Relaxed point defects in SrTlVO5 (C2/c)

Each is one defect in a periodic cell, named by the atoms that it adds and removes. Nearby atoms may have rearranged, and its site needn't be the most stable one. Unless it was free, the lattice is the bulk crystal's, which may come from another functional.

One O vacancy (O49Sr10Tl10V10), relaxed in r2SCAN:
79
Lattice="6.0378 4.9448 -6.6795 8.2539 4.9448 6.6775 18.9727 0 6.676" pbc="T T T"
O 6.015 4.215 -3.769
Tl 15.503 4.948 -3.335
Tl 8.266 4.972 -3.01
O 10.623 5.621 -2.808
Sr 11.36 3.367 -1.673
O 14.889 5.903 -1.662
V 11.323 6.708 -1.693
O 6.579 2.664 -0.923
O 1.24 0.76 -0.46
O 12.023 5.71 -0.494
O 19.178 5.678 -0.498
Tl 7.259 4.979 -0.34
Tl 21.48 4.925 -0.073
Tl 14.278 4.971 0.037
O 9.504 4.217 0.444
O 16.576 4.275 0.45
O 11.295 2.167 0.905
O 21.989 7.132 0.852
O 4.144 2.219 0.976
O 14.843 7.137 0.95
O 6.637 4.094 1.482
Sr 6.568 1.623 1.603
V 17.259 3.189 1.578
O 20.839 3.997 1.614
Sr 24.418 6.496 1.649
V 10.119 3.172 1.655
O 13.628 4.017 1.7
Sr 10.067 6.502 1.68
Sr 17.228 6.58 1.729
V 13.647 8.112 1.707
V 20.828 8.125 1.651
O 17.129 9.038 1.841
O 8.929 2.188 2.412
O 16.08 2.225 2.367
O 19.651 7.148 2.441
O 12.472 7.111 2.463
O 26.828 7.121 2.616
O 17.979 4.181 2.768
O 21.507 9.167 2.833
O 10.761 4.204 2.861
Tl 20.228 4.958 3.294
Tl 13.026 4.941 3.411
O 15.362 5.593 3.806
O 22.489 5.706 3.793
O 11.748 0.748 3.866
O 6.436 2.752 4.169
O 13.612 2.755 4.243
O 20.776 2.788 4.252
O 17.198 7.614 4.268
O 24.413 7.652 4.255
O 16.083 0.886 4.912
V 12.433 1.794 5.04
V 19.591 1.793 5
Sr 16.022 3.318 4.966
Sr 8.856 3.394 5.017
Sr 23.143 3.356 5.048
O 19.621 5.873 5.002
V 16.017 6.622 5.01
V 23.178 6.71 4.994
Sr 26.738 8.432 5
O 12.381 5.858 5.104
O 18.396 2.773 5.75
O 29.069 7.655 5.737
O 11.267 2.768 5.844
O 22.026 7.714 5.784
O 23.842 5.635 6.148
O 16.672 5.588 6.212
Tl 18.964 4.932 6.673
Tl 11.77 4.959 6.831
O 14.085 4.219 7.175
O 21.226 4.167 7.227
O 31.981 9.144 7.168
O 26.642 7.14 7.381
V 21.924 3.17 8.428
O 18.392 3.985 8.377
Sr 21.925 6.523 8.352
O 22.599 4.258 9.557
Tl 24.955 4.949 9.858
O 27.222 5.702 10.463
